Relaxed structures: Im-3m Li(100) on P41212 Ti5Si4(101)

8 cells of Li(100) on 1 of Ti5Si4(101), with [001] along [010]; the film is strained by −0.3% and −3.9% in the plane and +3.9% along its normal. The learned potential PET-MAD placed the film on the substrate, for up to three pairs of terminations. DFT then relaxed up to 6 Å on each side of the interface, with the rest of the substrate held and the rest of the film rigid, and the same atoms of each slab alone.

The interface (Li56Si32Ti40), relaxed in r2SCAN+rVV10:
128
Lattice="6.6787 0 0 0 13.8591 0 0 0 38.4" pbc="T T F"
Si 1.12 1.058 7.655
Si 4.56 11.765 8.245
Ti 0.148 3.293 8.299
Ti 3.195 2.244 8.416
Si 1.228 8.623 8.666
Ti 5.639 0.167 8.777
Ti 2.4 13.044 8.942
Ti 0.874 6.043 9.063
Ti 5.518 8.002 9.274
Ti 0.031 10.812 9.344
Ti 3.32 9.952 9.491
Ti 4.515 5.131 9.743
Si 3.018 7.373 9.689
Si 2.105 3.982 9.817
Si 5.223 2.482 9.994
Ti 1.149 1.584 10.272
Si 3.61 0.764 10.444
Si 0.366 13.016 10.613
Ti 4.5 12.253 10.833
Si 2.013 11.335 11.031
Si 5.272 9.823 11.134
Si 6.374 6.437 11.159
Ti 0.054 3.893 11.364
Ti 1.02 8.681 11.417
Ti 2.206 5.833 11.669
Ti 5.685 0.795 11.93
Ti 4.293 7.644 11.921
Ti 3.308 2.953 11.968
Si 4.734 5.101 12.343
Ti 2.297 13.638 12.505
Ti 6.66 11.434 12.57
Si 0.937 1.951 12.897
Ti 3.362 10.48 13.061
Si 4.669 12.774 13.324
Si 2.388 7.855 13.441
Si 5.728 9.156 13.4
Si 1.33 4.238 13.518
Ti 0.034 6.532 13.793
Si 4.279 1.222 13.98
Ti 3.325 5.574 14.304
Ti 5.646 3.398 14.377
Si 1.385 11.932 14.515
Ti 6.65 0.23 14.88
Ti 0.99 9.375 14.851
Ti 2.326 2.368 14.952
Ti 5.543 11.185 15.149
Ti 4.399 8.319 15.454
Ti 3.376 13.124 15.477
Si 1.97 7.217 15.713
Si 3.021 10.581 15.671
Si 5.372 5.695 15.832
Ti 1.168 4.768 16.076
Si 3.705 4.001 16.269
Si 0.248 2.385 16.425
Ti 4.461 1.589 16.644
Si 1.871 0.629 16.899
Si 5.401 13.088 16.941
Si 6.359 9.56 16.971
Ti 1.024 11.86 17.186
Ti 0.084 7.084 17.353
Ti 3.386 6.215 17.513
Ti 2.209 9.061 17.616
Ti 4.315 10.927 17.72
Ti 5.721 4.005 17.893
Ti 2.235 2.933 18.087
Si 4.626 8.342 18.203
Ti 6.532 0.918 18.484
Ti 3.482 13.621 18.666
Si 1.238 5.218 18.774
Si 5.765 12.379 19.2
Si 4.434 2.166 19.301
Si 2.291 11.14 19.31
Li 6.678 9.873 19.401
Li 5.735 6.597 19.936
Li 2.409 7.363 19.99
Li 3.569 4.499 20.13
Li 4.142 9.762 20.301
Li 0.172 3.243 20.353
Li 1.144 13.081 20.364
Li 5.267 0.289 20.96
Li 2.368 1.658 21.036
Li 1.4 5.39 21.602
Li 1.715 9.656 21.599
Li 3.147 12.167 21.577
Li 5.944 11.618 21.773
Li 4.879 2.572 21.898
Li 5.688 8.575 22.201
Li 5.113 5.47 22.487
Li 0.532 0.298 23.336
Li 3.285 7.402 23.294
Li 3.781 0.228 23.649
Li 0.336 3.529 23.666
Li 3.251 3.727 23.715
Li 3.829 10.492 23.759
Li 0.493 7.094 23.867
Li 0.512 10.616 23.981
Li 2.046 1.949 25.566
Li 5.386 1.949 25.566
Li 2.046 5.414 25.566
Li 5.386 5.414 25.566
Li 2.046 8.878 25.566
Li 5.386 8.878 25.566
Li 2.046 12.343 25.566
Li 5.386 12.343 25.566
Li 0.377 0.22 27.316
Li 3.716 0.22 27.316
Li 0.377 3.685 27.316
Li 3.716 3.685 27.316
Li 0.377 7.15 27.316
Li 3.716 7.15 27.316
Li 0.377 10.615 27.316
Li 3.716 10.615 27.316
Li 2.047 1.959 29.079
Li 5.386 1.959 29.079
Li 2.047 5.424 29.079
Li 5.386 5.424 29.079
Li 2.047 8.889 29.079
Li 5.386 8.889 29.079
Li 2.047 12.354 29.079
Li 5.386 12.354 29.079
Li 0.377 0.23 30.991
Li 3.716 0.23 30.991
Li 0.377 3.694 30.991
Li 3.716 3.694 30.991
Li 0.377 7.159 30.991
Li 3.716 7.159 30.991
Li 0.377 10.624 30.991
Li 3.716 10.624 30.991

The strained slab of Im-3m Li(100) alone (Li56), relaxed in r2SCAN+rVV10:
56
Lattice="6.6787 0 0 0 13.8591 0 0 0 24" pbc="T T F"
Li 0.406 0.231 6.605
Li 3.736 0.236 6.609
Li 0.42 3.703 6.594
Li 3.751 3.692 6.607
Li 0.417 7.157 6.581
Li 3.753 7.154 6.58
Li 0.417 10.63 6.608
Li 3.755 10.63 6.611
Li 2.066 1.967 8.511
Li 5.424 1.964 8.508
Li 2.085 5.438 8.505
Li 5.423 5.433 8.498
Li 2.086 8.88 8.497
Li 5.426 8.87 8.497
Li 2.084 12.358 8.515
Li 5.418 12.361 8.511
Li 0.408 0.226 10.267
Li 3.747 0.235 10.264
Li 0.415 3.691 10.256
Li 3.752 3.686 10.259
Li 0.412 7.149 10.27
Li 3.752 7.149 10.27
Li 0.409 10.604 10.257
Li 3.755 10.605 10.255
Li 2.08 1.949 11.994
Li 5.42 1.949 11.994
Li 2.08 5.414 11.994
Li 5.42 5.414 11.994
Li 2.08 8.878 11.994
Li 5.42 8.878 11.994
Li 2.08 12.343 11.994
Li 5.42 12.343 11.994
Li 0.411 0.22 13.745
Li 3.75 0.22 13.745
Li 0.411 3.685 13.745
Li 3.75 3.685 13.745
Li 0.411 7.15 13.745
Li 3.75 7.15 13.745
Li 0.411 10.615 13.745
Li 3.75 10.615 13.745
Li 2.081 1.959 15.508
Li 5.42 1.959 15.508
Li 2.081 5.424 15.508
Li 5.42 5.424 15.508
Li 2.081 8.889 15.508
Li 5.42 8.889 15.508
Li 2.081 12.354 15.508
Li 5.42 12.354 15.508
Li 0.411 0.23 17.42
Li 3.75 0.23 17.42
Li 0.411 3.694 17.42
Li 3.75 3.694 17.42
Li 0.411 7.159 17.42
Li 3.75 7.159 17.42
Li 0.411 10.624 17.42
Li 3.75 10.624 17.42

The interface (Li56Si32Ti40), relaxed in r2SCAN+rVV10:
128
Lattice="6.6787 0 0 0 13.8591 0 0 0 38.4" pbc="T T F"
Si 1.138 4.2 7.66
Si 2.542 7.801 7.699
Si 4.566 1.106 8.216
Ti 0.321 6.521 8.168
Ti 3.208 5.46 8.343
Ti 5.665 3.349 8.747
Si 1.218 11.858 8.654
Ti 2.406 2.374 8.935
Ti 0.951 9.276 9.023
Ti 5.502 11.253 9.243
Ti 0.031 0.172 9.331
Ti 3.312 13.178 9.469
Ti 4.401 8.359 9.646
Si 3.001 10.642 9.726
Si 5.266 5.71 9.876
Si 2.084 7.143 9.926
Ti 1.156 4.778 10.254
Si 3.629 3.985 10.403
Si 0.371 2.37 10.603
Ti 4.504 1.612 10.808
Si 2.013 0.69 11.022
Si 6.355 9.643 11.096
Si 5.264 13.045 11.114
Ti 0.021 7.099 11.35
Ti 1.006 11.896 11.404
Ti 2.192 9.061 11.655
Ti 5.682 4.028 11.891
Ti 4.3 10.866 11.908
Ti 3.335 6.151 11.963
Si 4.716 8.325 12.294
Ti 2.303 2.999 12.474
Ti 6.656 0.789 12.552
Si 0.938 5.167 12.872
Ti 3.363 13.701 13.044
Si 4.669 2.134 13.297
Si 2.388 11.074 13.414
Si 5.728 12.375 13.373
Si 1.33 7.456 13.491
Ti 0.014 9.749 13.741
Si 4.292 4.432 13.958
Ti 5.647 6.615 14.337
Ti 3.314 8.8 14.262
Si 1.406 1.29 14.489
Ti 6.673 3.442 14.857
Ti 2.331 5.578 14.916
Ti 0.977 12.599 14.852
Ti 5.545 0.551 15.136
Ti 4.372 11.533 15.434
Ti 3.407 2.479 15.481
Si 1.935 10.418 15.663
Si 3.031 13.797 15.683
Si 5.357 8.929 15.783
Ti 1.156 7.987 16.028
Si 3.7 7.227 16.21
Si 0.261 5.6 16.389
Ti 4.492 4.811 16.604
Si 5.465 2.432 16.935
Si 1.91 3.865 16.886
Si 6.315 12.815 16.982
Ti 1.078 1.202 17.128
Ti 0.034 10.338 17.31
Ti 3.373 9.443 17.469
Ti 2.155 12.221 17.526
Ti 4.267 0.33 17.783
Ti 5.704 7.244 17.82
Ti 2.234 6.197 18.014
Si 4.547 11.597 18.251
Ti 6.595 4.151 18.493
Ti 3.619 3.031 18.612
Si 1.188 8.467 18.709
Si 5.972 1.746 19.21
Si 4.459 5.434 19.233
Li 6.445 12.958 19.438
Li 1.982 0.554 19.75
Li 5.696 9.773 19.865
Li 2.173 10.586 19.88
Li 3.37 7.736 20.076
Li 0.008 6.607 20.337
Li 2.308 4.667 20.51
Li 4.128 12.187 20.924
Li 5.324 3.694 20.976
Li 4.334 1.223 21.123
Li 0.932 2.281 21.352
Li 1.1 8.784 21.713
Li 0.987 12.401 21.841
Li 4.376 5.958 21.936
Li 4.353 9.127 22.247
Li 0.93 5.429 22.615
Li 2.944 3.437 23.334
Li 2.691 0.309 23.493
Li 6.002 0.393 23.493
Li 2.653 10.833 23.62
Li 6.038 10.87 23.618
Li 5.953 3.612 23.776
Li 2.667 7.34 23.811
Li 6.022 7.414 23.821
Li 1.017 2.083 25.528
Li 4.356 2.083 25.528
Li 1.017 5.547 25.528
Li 4.356 5.547 25.528
Li 1.017 9.012 25.528
Li 4.356 9.012 25.528
Li 1.017 12.477 25.528
Li 4.356 12.477 25.528
Li 2.686 0.354 27.279
Li 6.026 0.354 27.279
Li 2.686 3.819 27.279
Li 6.026 3.819 27.279
Li 2.686 7.284 27.279
Li 6.026 7.284 27.279
Li 2.686 10.748 27.279
Li 6.026 10.748 27.279
Li 1.017 2.093 29.042
Li 4.357 2.093 29.042
Li 1.017 5.558 29.042
Li 4.357 5.558 29.042
Li 1.017 9.023 29.042
Li 4.357 9.023 29.042
Li 1.017 12.487 29.042
Li 4.357 12.487 29.042
Li 2.687 0.363 30.954
Li 6.026 0.363 30.954
Li 2.687 3.828 30.954
Li 6.026 3.828 30.954
Li 2.687 7.293 30.954
Li 6.026 7.293 30.954
Li 2.687 10.758 30.954
Li 6.026 10.758 30.954

The interface (Li56Si32Ti40), relaxed in r2SCAN+rVV10:
128
Lattice="6.6787 0 0 0 13.8591 0 0 0 35.84" pbc="T T F"
Si 1.114 4.258 6.511
Si 5.596 8.911 6.51
Si 2.618 7.827 6.56
Ti 0.228 6.625 6.964
Si 4.546 1.144 7.054
Ti 3.203 5.47 7.185
Si 1.224 11.908 7.541
Ti 5.66 3.372 7.591
Ti 2.386 2.408 7.771
Ti 0.99 9.323 7.803
Ti 5.5 11.181 7.99
Ti 0.006 0.195 8.16
Ti 3.32 13.191 8.298
Ti 4.349 8.358 8.561
Si 2.989 10.679 8.631
Si 5.264 5.718 8.738
Si 2.041 7.149 8.752
Ti 1.142 4.79 9.099
Si 3.617 3.998 9.251
Si 0.362 2.38 9.445
Ti 4.498 1.616 9.651
Si 2.007 0.698 9.853
Si 6.375 9.644 9.947
Si 5.266 13.024 9.935
Ti 0.011 7.093 10.23
Ti 1.014 11.9 10.264
Ti 2.188 9.058 10.515
Ti 5.675 4.03 10.738
Ti 3.319 6.163 10.808
Ti 4.312 10.855 10.771
Si 4.728 8.324 11.172
Ti 2.302 2.998 11.321
Ti 6.654 0.788 11.393
Si 0.937 5.164 11.722
Ti 3.357 13.703 11.883
Si 4.669 2.134 12.148
Si 5.728 12.375 12.224
Si 1.342 7.483 12.348
Si 2.388 11.122 12.284
Ti 0.013 9.763 12.599
Si 4.293 4.434 12.797
Ti 3.324 8.83 13.131
Ti 5.653 6.623 13.186
Si 1.403 1.294 13.321
Ti 6.653 3.432 13.7
Ti 2.348 5.605 13.737
Ti 0.944 12.603 13.747
Ti 5.542 0.544 13.996
Ti 3.418 2.471 14.32
Ti 4.391 11.552 14.337
Si 1.935 10.432 14.538
Si 3.031 13.792 14.501
Si 5.374 8.939 14.653
Ti 1.17 7.995 14.888
Si 3.713 7.229 15.063
Si 0.276 5.599 15.217
Ti 4.497 4.811 15.418
Si 1.88 3.885 15.634
Ti 1.176 1.252 15.938
Si 5.461 2.411 15.856
Si 6.326 12.887 15.966
Ti 0.043 10.339 16.21
Ti 3.381 9.431 16.323
Ti 2.157 12.257 16.374
Ti 4.178 0.365 16.609
Ti 5.726 7.214 16.662
Ti 2.264 6.16 16.873
Si 4.532 11.592 17.179
Ti 6.612 4.12 17.295
Ti 3.463 3.11 17.39
Si 1.205 8.396 17.554
Si 4.5 5.401 18.04
Li 5.97 1.577 18.387
Li 6.587 12.654 18.493
Li 5.764 9.583 18.703
Li 2.213 10.439 18.7
Li 1.981 1.311 18.763
Li 3.212 12.977 19.03
Li 6.614 6.339 19.187
Li 3.72 7.686 19.166
Li 2.393 5.087 19.492
Li 4.696 3.847 20.127
Li 1.216 8.264 20.223
Li 0.755 3.38 20.29
Li 4.513 11.18 20.431
Li 4.406 0.995 20.508
Li 0.723 0.482 20.947
Li 0.919 11.321 20.901
Li 5.974 5.91 22.067
Li 5.883 9.177 22.14
Li 2.679 2.557 22.234
Li 2.55 6.002 22.172
Li 2.812 9.417 22.218
Li 2.765 12.921 22.297
Li 5.917 2.492 22.539
Li 5.742 12.842 22.487
Li 0.927 0.741 24.138
Li 4.267 0.741 24.138
Li 0.927 4.206 24.138
Li 4.267 4.206 24.138
Li 0.927 7.671 24.138
Li 4.267 7.671 24.138
Li 0.927 11.136 24.138
Li 4.267 11.136 24.138
Li 2.597 2.477 25.889
Li 5.936 2.477 25.889
Li 2.597 5.942 25.889
Li 5.936 5.942 25.889
Li 2.597 9.407 25.889
Li 5.936 9.407 25.889
Li 2.597 12.872 25.889
Li 5.936 12.872 25.889
Li 0.928 0.752 27.652
Li 4.267 0.752 27.652
Li 0.928 4.216 27.652
Li 4.267 4.216 27.652
Li 0.928 7.681 27.652
Li 4.267 7.681 27.652
Li 0.928 11.146 27.652
Li 4.267 11.146 27.652
Li 2.597 2.487 29.564
Li 5.937 2.487 29.564
Li 2.597 5.951 29.564
Li 5.937 5.951 29.564
Li 2.597 9.416 29.564
Li 5.937 9.416 29.564
Li 2.597 12.881 29.564
Li 5.937 12.881 29.564
